Relaxed surfaces of MgWO4 (P2/c)

Miller indices refer to the conventional cell with roughly a = 4.7 Å, b = 5.7 Å, c = 4.9 Å, beta = 90.7°. A slab's termination, or an adsorbate's site, needn't be the most stable one. Unless it was free, the lattice is the bulk crystal's, which may come from another functional.

A (010) slab (4 Mg, 16 O and 4 W atoms), relaxed in r2SCAN:
24
Lattice="4.685 0 0 -0.0432 4.9222 0 0 0 24.717" pbc="T T F"
O 1.191 2.809 7.349
O 3.43 4.574 7.349
Mg -0.011 1.231 7.889
W 2.31 3.692 8.41
O 1.308 0.269 8.921
O 3.355 2.192 8.921
O 1.297 2.747 10.11
O 3.323 4.636 10.11
W 2.332 1.231 10.571
Mg -0.032 3.692 11.366
O 1.139 0.483 11.673
O 3.524 1.978 11.673
O 1.117 2.944 13.044
O 3.503 4.439 13.044
Mg -0.011 1.231 13.351
W 2.31 3.692 14.146
O 1.319 0.286 14.607
O 3.345 2.175 14.607
O 1.287 2.73 15.796
O 3.334 4.653 15.796
W 2.332 1.231 16.307
Mg -0.032 3.692 16.828
O 1.212 0.348 17.368
O 3.451 2.113 17.368
